Relaxed structures: I4/mmm Na2HgO2(110) on F-43m GaAs(110)

3 cells of Na2HgO2(110) on 4 of GaAs(110), with [1-1-1] along [1-1-2]; the film is strained by −2.0% and −2.6% in the plane and +1.6% along its normal. The learned potential PET-MAD placed the film on the substrate, for up to three pairs of terminations. DFT then relaxed up to 6 Å on each side of the interface, with the rest of the substrate held and the rest of the film rigid, and the same atoms of each slab alone.

The strained slab of I4/mmm Na2HgO2(110) alone (24 Hg, 48 Na and 48 O atoms), relaxed in r2SCAN+rVV10:
120
Lattice="3.9949 5.6497 0 -11.9848 5.6497 0 0 0 30.24" pbc="T T F"
Hg 0.73 2.456 6.62
Hg -8.592 4.34 6.62
Hg -1.933 6.223 6.62
O -0.861 1.313 6.666
Na -2.504 2.982 6.721
O 2.321 3.599 6.665
Na -5.358 3.814 6.72
O -3.524 5.08 6.666
O -7 5.483 6.666
Na 1.3 5.697 6.719
Na -5.167 6.749 6.721
O -0.342 7.366 6.665
Na -8.021 7.581 6.72
O -6.188 8.847 6.666
Na -7.83 10.515 6.721
Na -1.13 1.11 9.103
Na -4.067 1.92 9.104
O -2.188 3.177 9.099
O -5.673 3.619 9.099
Na 2.591 3.804 9.103
Hg -0.601 4.34 9.098
Na -3.793 4.877 9.103
O 0.985 5.503 9.098
Na -6.731 5.686 9.102
Hg -9.923 6.224 9.098
O -4.851 6.944 9.099
O -8.336 7.386 9.099
Hg -3.265 8.107 9.098
Na -6.457 8.643 9.104
O -7.514 10.71 9.099
O -0.827 1.241 11.512
Hg 0.73 2.46 11.514
Na -2.458 2.959 11.512
O 2.289 3.674 11.51
Na -5.403 3.839 11.512
Hg -8.592 4.343 11.514
O -3.49 5.008 11.512
O -7.033 5.557 11.51
Na 1.255 5.723 11.512
Hg -1.934 6.226 11.514
Na -5.122 6.725 11.512
O -0.374 7.441 11.51
Na -8.066 7.606 11.512
O -6.153 8.774 11.512
Na -7.785 10.492 11.512
Na -1.127 1.075 13.918
Na -4.071 1.956 13.918
O -2.158 3.125 13.918
O -5.701 3.674 13.916
Na 2.587 3.839 13.918
Hg -0.602 4.343 13.92
Na -3.79 4.842 13.918
O 0.957 5.557 13.916
Na -6.734 5.723 13.918
Hg -9.924 6.226 13.92
O -4.822 6.891 13.918
O -8.364 7.441 13.916
Hg -3.265 8.11 13.92
Na -6.453 8.608 13.918
O -7.485 10.657 13.918
O -0.827 1.241 16.324
Hg 0.73 2.46 16.326
Na -2.458 2.959 16.324
O 2.289 3.674 16.322
Na -5.403 3.839 16.324
Hg -8.592 4.343 16.326
O -3.49 5.008 16.324
O -7.033 5.557 16.322
Na 1.255 5.723 16.324
Hg -1.934 6.226 16.326
Na -5.122 6.725 16.324
O -0.374 7.441 16.322
Na -8.066 7.606 16.324
O -6.153 8.774 16.324
Na -7.785 10.492 16.324
Na -1.127 1.075 18.73
Na -4.071 1.956 18.73
O -2.158 3.125 18.73
O -5.701 3.674 18.728
Na 2.587 3.839 18.73
Hg -0.602 4.343 18.732
Na -3.79 4.842 18.73
O 0.957 5.557 18.728
Na -6.734 5.723 18.73
Hg -9.924 6.226 18.732
O -4.822 6.891 18.73
O -8.364 7.441 18.728
Hg -3.265 8.11 18.732
Na -6.453 8.608 18.73
O -7.485 10.657 18.73
O -0.862 1.292 21.133
Hg 0.73 2.454 21.144
Na -2.466 2.99 21.136
O 2.32 3.62 21.134
Na -5.398 3.805 21.135
Hg -8.591 4.338 21.144
O -3.525 5.058 21.133
O -7.001 5.503 21.134
Na 1.26 5.688 21.135
Hg -1.933 6.221 21.144
Na -5.129 6.756 21.136
O -0.343 7.387 21.134
Na -8.061 7.571 21.135
O -6.188 8.825 21.133
Na -7.792 10.523 21.136
Na -1.177 1.097 23.512
Na -4.027 1.93 23.514
Na 2.632 3.813 23.514
Na -3.841 4.863 23.512
Na -6.69 5.696 23.514
Na -6.504 8.63 23.512
O -2.198 3.194 23.58
O -5.669 3.596 23.578
O 0.989 5.48 23.578
O -4.861 6.961 23.58
O -8.332 7.363 23.578
O -7.524 10.727 23.58
Hg -0.603 4.337 23.653
Hg -9.925 6.22 23.653
Hg -3.267 8.103 23.653
